Relaxed point defects in PbSn3Te2Mg4Zn14O32 (C2)

Each is one defect in a periodic cell, named by the atoms that it adds and removes. Nearby atoms may have rearranged, and its site needn't be the most stable one. Unless it was free, the lattice is the bulk crystal's, which may come from another functional.

Li in place of one Zn atom (LiMg8O64Pb2Sn6Te4Zn27, charge +1), loosely relaxed in r2SCAN:
112
Lattice="-12.1227 0 0.0101 -6.0542 6.1545 -8.5618 -6.0542 -6.1545 -8.5618" pbc="T T T"
O -13.64 -0.088 -16.926
O -14.975 -1.38 -15.029
O -12.268 -1.375 -15.016
Sn -19.829 -0.023 -14.983
Te -13.62 0.017 -14.986
O -14.993 1.397 -14.968
O -12.284 1.412 -14.99
O -18.286 -1.464 -14.92
O -21.206 1.464 -14.919
O -18.304 1.457 -14.917
Zn -16.619 -1.478 -13.775
Zn -10.605 -1.519 -13.839
O -13.671 0.142 -13.054
Mg -15.167 1.696 -12.964
O -19.714 0.17 -12.926
Mg -9.171 1.633 -12.89
O -19.742 2.978 -12.931
O -13.715 2.995 -12.85
O -16.592 -3.106 -12.762
Sn -18.212 1.668 -12.843
Zn -12.139 1.802 -12.832
O -16.68 2.973 -12.842
O -10.586 3.007 -12.785
O -16.602 0.252 -12.674
O -10.613 0.1 -12.631
Zn -13.628 -1.493 -11.851
Zn -19.727 -1.518 -11.847
Li -16.709 3.228 -10.877
Zn -16.499 -3.018 -10.782
O -9.271 1.388 -10.755
O -18.149 1.484 -10.787
Zn -10.461 3.115 -10.795
O -18.063 -1.497 -10.706
O -11.964 -1.403 -10.696
Te -10.63 -0.006 -10.701
O -11.996 1.387 -10.703
Zn -10.486 -3.107 -10.628
O -9.256 -1.385 -10.648
O -15.176 -1.328 -10.635
Sn -16.676 0.064 -10.617
O -15.431 1.796 -10.099
Zn -7.574 -4.659 -9.609
Zn -13.623 -4.627 -9.564
Zn -7.597 1.546 -9.57
Zn -13.484 1.495 -9.409
O -16.204 2.585 -9.028
O -10.619 -0.105 -8.77
O -16.683 5.908 -8.778
O -16.566 -3.092 -8.676
Zn -6.162 4.588 -8.711
O -10.506 6.032 -8.651
O -10.599 -3.011 -8.628
Zn -12.138 -1.797 -8.561
Pb -6.085 -1.767 -8.55
Mg -15.073 -1.645 -8.598
O -16.653 -0.239 -8.589
O -10.46 3.101 -8.649
Mg -15.15 4.435 -8.643
Mg -8.98 4.499 -8.605
O -7.706 -3.067 -8.468
O -13.673 -3.03 -8.503
Mg -9.191 -1.633 -8.509
O -7.621 -0.138 -8.475
O -7.458 3.172 -8.512
Pb -12.038 4.501 -8.525
O -13.68 5.996 -8.481
O -13.616 3.129 -8.398
O -13.631 -0.129 -8.316
Zn -16.672 -4.728 -7.575
Zn -10.632 -4.598 -7.565
Zn -16.612 1.351 -7.456
Zn -10.578 1.482 -7.536
O -15.168 4.61 -6.552
Zn -13.772 -3.133 -6.502
O -9.059 -1.47 -6.472
O -14.992 -1.392 -6.451
Zn -7.617 3.079 -6.494
O -6.201 -1.505 -6.385
O -12.286 -1.428 -6.412
Te -13.6 -0.024 -6.385
Sn -7.66 0.015 -6.423
O -12.256 1.376 -6.392
O -9.007 1.539 -6.364
O -6.118 1.5 -6.365
Zn -7.714 -3.024 -6.31
O -14.963 1.377 -6.344
Zn -13.74 3.108 -6.307
Zn -10.619 -1.517 -5.28
Zn -4.524 -1.532 -5.253
O -13.633 0.098 -4.467
O -7.556 0.204 -4.366
Mg -9.129 1.671 -4.324
Sn -6.046 1.665 -4.271
Zn -12.095 1.821 -4.268
O -13.658 3.02 -4.324
O -7.56 3.009 -4.349
O -4.534 0.187 -4.215
Mg -15.076 1.65 -4.238
O -4.522 2.99 -4.215
O -10.578 0.126 -4.098
Zn -13.63 -1.536 -3.307
Zn -7.586 -1.509 -3.293
O -11.955 -1.402 -2.169
Te -10.595 -0.021 -2.181
Sn -4.43 -0.002 -2.155
O -9.245 1.383 -2.183
O -5.943 1.48 -2.205
O -3.062 1.499 -2.228
O -5.913 -1.491 -2.148
O -3.035 -1.493 -2.082
O -9.249 -1.395 -2.133
O -11.937 1.383 -2.136

Li in place of one Zn atom (LiMg8O64Pb2Sn6Te4Zn27, atomic moments summing to 0.9 μB), loosely relaxed in r2SCAN:
112
Lattice="-12.1227 0 0.0101 -6.0542 6.1545 -8.5618 -6.0542 -6.1545 -8.5618" pbc="T T T"
O -13.602 -0.137 -16.918
O -21.186 -1.493 -15.036
O -18.304 -1.494 -14.955
O -14.971 -1.396 -15.033
O -12.272 -1.415 -14.986
Sn -19.793 0.001 -14.969
Te -13.601 -0.004 -14.975
O -12.264 1.391 -14.98
O -14.972 1.375 -14.938
O -21.172 1.496 -14.911
O -18.287 1.476 -14.911
Zn -16.641 -1.511 -13.804
Zn -10.607 -1.527 -13.829
O -13.625 0.109 -13.049
O -19.686 0.193 -12.913
Mg -9.135 1.64 -12.881
O -19.705 2.985 -12.914
O -13.647 3.023 -12.902
O -16.651 0.187 -12.764
Sn -18.155 1.68 -12.821
Mg -15.092 1.674 -12.778
Zn -12.113 1.789 -12.84
O -16.638 2.976 -12.837
O -10.561 3.01 -12.789
O -10.587 0.103 -12.631
Zn -19.686 -1.51 -11.855
Zn -13.626 -1.514 -11.845
Zn -16.519 -3.046 -10.789
O -9.239 1.382 -10.752
O -18.083 1.468 -10.766
O -15.168 1.508 -10.761
Zn -10.457 3.102 -10.792
O -18.028 -1.484 -10.712
O -11.948 -1.403 -10.699
O -9.241 -1.39 -10.653
Te -10.613 -0.002 -10.701
Sn -16.548 0.05 -10.693
O -11.944 1.402 -10.702
Zn -10.482 -3.11 -10.632
O -15.175 -1.482 -10.642
Li -16.542 3.047 -10.642
Zn -7.547 -4.678 -9.58
Zn -13.644 -4.622 -9.566
Zn -13.65 1.481 -9.581
Zn -7.543 1.521 -9.597
O -10.606 -0.122 -8.768
O -16.558 -3.051 -8.644
O -10.595 -3.024 -8.624
Zn -12.116 -1.766 -8.557
Pb -6.055 -1.703 -8.564
Mg -15.059 -1.642 -8.604
O -16.605 -0.144 -8.63
O -16.689 3.12 -8.595
O -10.484 3.106 -8.646
Zn -18.163 4.399 -8.609
Pb -12.12 4.45 -8.552
Mg -8.989 4.517 -8.605
O -10.539 6.008 -8.645
O -7.668 -3.055 -8.473
O -13.636 -3.023 -8.493
Mg -9.171 -1.644 -8.517
O -7.628 -0.137 -8.472
O -13.739 3.098 -8.455
O -7.538 3.129 -8.499
Mg -15.245 4.496 -8.539
O -13.689 6.008 -8.47
O -13.624 -0.12 -8.347
Zn -16.66 -4.679 -7.554
Zn -10.605 -4.617 -7.538
Zn -16.671 1.53 -7.536
Zn -10.602 1.478 -7.545
Zn -13.739 -3.111 -6.481
O -9.066 -1.485 -6.48
O -14.988 -1.391 -6.462
Zn -7.668 3.054 -6.47
O -6.19 -1.491 -6.401
O -12.285 -1.399 -6.424
Te -13.619 -0.001 -6.417
Sn -7.675 -0.004 -6.411
O -14.994 1.384 -6.36
O -12.28 1.401 -6.411
O -9.042 1.509 -6.355
Zn -7.716 -3.05 -6.333
O -6.168 1.482 -6.344
Zn -13.777 3.108 -6.319
Zn -10.62 -1.534 -5.264
Zn -4.528 -1.528 -5.264
O -13.641 0.109 -4.487
O -7.577 0.183 -4.348
Mg -9.151 1.642 -4.308
Sn -6.059 1.648 -4.268
Zn -12.118 1.79 -4.269
O -13.669 3.019 -4.322
O -7.579 2.982 -4.338
O -4.541 0.181 -4.205
Mg -15.087 1.643 -4.233
O -10.567 3.015 -4.228
O -4.534 2.976 -4.205
O -10.598 0.106 -4.077
Zn -13.607 -1.524 -3.292
Zn -7.629 -1.532 -3.273
O -5.925 -1.494 -2.154
O -9.253 1.375 -2.187
O -5.95 1.477 -2.198
O -3.056 1.491 -2.206
O -3.045 -1.496 -2.086
O -11.987 -1.379 -2.123
O -9.259 -1.397 -2.078
Te -10.617 -0.032 -2.148
Sn -4.435 -0.001 -2.146
O -11.941 1.402 -2.142
O -10.629 -0.139 -0.198

Li in place of one Zn atom (LiMg16O128Pb4Sn12Te8Zn55, charge -1), relaxed in r2SCAN:
224
Lattice="12.1156 0 8.5567 12.1299 0 -8.577 0.0071 12.3091 -8.5668" pbc="T T T"
O 11.975 10.905 -14.999
Te 10.638 12.308 -14.993
Zn 13.637 10.788 -13.845
Sn 12.131 7.802 -12.86
O 10.611 9.136 -12.932
O 13.655 9.134 -12.789
Zn 10.633 10.784 -11.871
Zn 16.681 10.806 -11.879
O 8.944 7.538 -10.777
O 12.237 7.639 -10.787
O 15.129 7.65 -10.795
Zn 7.729 9.247 -10.802
O 12.264 4.665 -10.744
Sn 13.745 6.157 -10.729
O 6.206 10.819 -10.732
O 9.084 10.821 -10.66
O 18.342 10.826 -10.743
O 12.297 10.908 -10.716
O 15.004 10.92 -10.673
Zn 13.759 9.202 -10.649
Zn 16.675 7.643 -9.593
Zn 10.594 7.687 -9.589
O 7.589 6.042 -8.788
O 1.524 12.197 -8.78
O 13.641 12.197 -8.792
O 13.748 3.111 -8.674
O 13.707 6.015 -8.67
O 7.687 9.266 -8.662
O 19.805 9.26 -8.678
O 7.644 12.17 -8.662
O 19.769 12.16 -8.656
Mg 8.991 4.472 -8.556
Pb 12.128 4.461 -8.579
Mg 15.252 4.513 -8.627
O 13.665 9.285 -8.643
Zn 12.129 10.518 -8.576
Pb 6.07 10.612 -8.565
Pb 18.193 10.62 -8.587
Mg 9.19 10.666 -8.616
Mg 21.31 10.671 -8.632
O 10.532 3.101 -8.461
O 10.56 6.014 -8.485
O 4.455 9.259 -8.477
O 10.597 9.282 -8.513
O 16.577 9.264 -8.485
Mg 2.95 10.667 -8.52
Mg 15.072 10.668 -8.533
O 4.493 12.167 -8.474
O 16.61 12.165 -8.486
O 16.673 6.049 -8.37
O 10.618 12.196 -8.36
O 22.746 12.197 -8.365
Zn 13.645 1.487 -7.569
Zn 7.585 7.626 -7.577
Zn 19.705 7.641 -7.573
Zn 13.648 7.693 -7.571
Zn 16.57 3.046 -6.506
O 9.119 4.671 -6.485
O 15.315 4.769 -6.492
O 18.022 4.762 -6.453
Zn 10.498 9.205 -6.506
Zn 22.623 9.202 -6.516
O 3.056 10.826 -6.478
O 15.172 10.822 -6.486
O 9.259 10.923 -6.479
O 21.384 10.916 -6.487
O 9.261 1.377 -6.365
O 11.975 1.395 -6.418
O 15.187 1.497 -6.366
O 5.893 4.744 -6.428
O 11.997 4.671 -6.41
Te 4.571 6.149 -6.433
Sn 10.506 6.16 -6.431
Te 16.687 6.157 -6.438
O 3.196 7.539 -6.371
O 15.313 7.543 -6.384
O 5.908 7.552 -6.423
O 12.022 7.641 -6.366
O 18.025 7.559 -6.433
O 9.128 7.654 -6.363
O 21.251 7.654 -6.371
O 5.931 10.818 -6.402
O 18.051 10.816 -6.415
O 11.964 10.91 -6.438
Zn 10.463 3.11 -6.343
Zn 4.408 9.264 -6.334
Zn 16.534 9.265 -6.345
Zn 7.56 4.628 -5.293
Zn 13.664 4.634 -5.278
Zn 19.686 4.626 -5.282
Zn 7.599 10.807 -5.255
Zn 13.621 10.788 -5.278
Zn 19.722 10.787 -5.285
O 10.607 0.099 -4.497
O 4.539 6.261 -4.501
O 16.658 6.26 -4.512
O 16.671 0.197 -4.368
O 4.542 2.98 -4.355
O 16.658 2.99 -4.375
O 10.608 6.344 -4.367
O 22.733 6.34 -4.378
O 10.603 9.144 -4.361
Sn 6.064 1.648 -4.286
Mg 9.157 1.642 -4.255
Mg 15.103 1.646 -4.329
Sn 18.207 1.68 -4.275
Zn 12.128 1.805 -4.293
O 10.57 3.018 -4.344
O 19.72 2.979 -4.297
Mg 3.098 7.799 -4.252
Mg 9.033 7.801 -4.33
Sn 12.123 7.809 -4.294
Mg 15.219 7.799 -4.26
Mg 21.154 7.794 -4.332
Zn 6.063 7.963 -4.294
Zn 18.193 7.952 -4.288
O 4.508 9.18 -4.335
O 16.634 9.17 -4.347
O 7.583 0.184 -4.213
O 7.586 2.982 -4.216
O 13.682 3.018 -4.242
O 1.523 6.341 -4.212
O 13.642 6.345 -4.222
O 13.649 9.137 -4.219
O 7.62 9.173 -4.244
O 19.746 9.176 -4.249
O 13.65 0.103 -4.084
O 7.59 6.255 -4.082
O 19.709 6.261 -4.096
Zn 4.566 4.636 -3.308
Zn 10.59 4.636 -3.314
Zn 16.708 4.634 -3.305
Zn 22.671 4.629 -3.299
Zn 10.61 10.805 -3.302
Zn 16.655 10.785 -3.311
Sn 7.682 0.001 -2.154
Te 13.628 0.001 -2.156
O 2.879 1.383 -2.198
O 12.283 1.398 -2.16
O 14.994 1.385 -2.208
O 6.168 1.481 -2.213
O 9.064 1.494 -2.221
O 18.271 1.467 -2.226
O 21.208 1.496 -2.237
Zn 1.659 3.11 -2.235
Zn 13.789 3.111 -2.247
O 12.259 4.669 -2.179
Te 19.692 6.123 -2.163
Te 7.562 6.158 -2.155
Sn 13.747 6.161 -2.164
O 8.934 7.543 -2.209
O 6.221 7.555 -2.161
O 12.23 7.639 -2.22
O 18.363 7.562 -2.166
O 15.128 7.653 -2.225
Zn 7.723 9.285 -2.249
O 12.288 10.91 -2.151
Sn 19.811 0.062 -2.15
Zn 7.689 3.047 -2.076
Li 19.845 3.041 -2.072
O 3.016 4.671 -2.094
O 15.137 4.671 -2.105
O 6.227 4.755 -2.146
O 8.934 4.768 -2.101
O 18.324 4.779 -2.147
O 21.058 4.767 -2.104
Zn 13.753 9.202 -2.078
O 9.066 10.835 -2.092
O 14.995 10.92 -2.103
Zn 4.541 1.535 -1.005
Zn 10.607 1.483 -1.015
Zn 16.688 1.533 -1.034
Zn 22.704 1.49 -1.035
Zn 16.69 7.629 -1.03
Zn 10.598 7.697 -1.02
O 7.574 6.046 -0.225
O 7.595 3.129 -0.072
O 13.733 3.111 -0.111
O 19.723 3.113 -0.051
Zn 18.202 4.291 -0.079
Mg 15.246 4.513 -0.061
O 13.696 6.016 -0.105
O 13.655 9.286 -0.073
Zn 6.062 4.366 -0.004
Mg 9 4.515 0.037
Pb 12.121 4.462 -0.014
Zn 12.121 10.523 -0.01
O 4.528 3.131 0.061
O 10.506 3.111 0.083
O 16.628 3.118 0.052
O 10.548 6.019 0.079
O 10.589 9.287 0.055
O 16.664 6.041 0.199
Zn 7.576 1.543 1.016
Zn 13.643 1.487 0.996
Zn 19.705 1.55 0.988
Zn 13.649 7.692 0.998
Te 10.619 0.006 2.14
Sn 16.562 0.003 2.138
O 11.964 1.401 2.136
Zn 16.565 3.048 2.051
O 9.108 4.679 2.071
O 11.989 4.67 2.149
O 15.307 4.766 2.08
Sn 10.502 6.16 2.142
Sn 4.448 0.01 2.157
O 9.252 1.388 2.185
O 5.948 1.484 2.209
O 15.18 1.495 2.206
O 18.07 1.475 2.205
Zn 10.453 3.114 2.227
O 12.018 7.639 2.199
Zn 13.652 4.632 3.289
O 10.602 0.113 4.063
O 16.659 0.182 4.201
Mg 15.089 1.644 4.237
O 10.577 3.03 4.213
Mg 9.138 1.68 4.338
Zn 12.115 1.808 4.278
O 13.678 3.018 4.326
O 7.577 0.189 4.356
O 13.647 0.102 4.485
Te 13.618 0.002 6.413
O 12.285 1.403 6.411
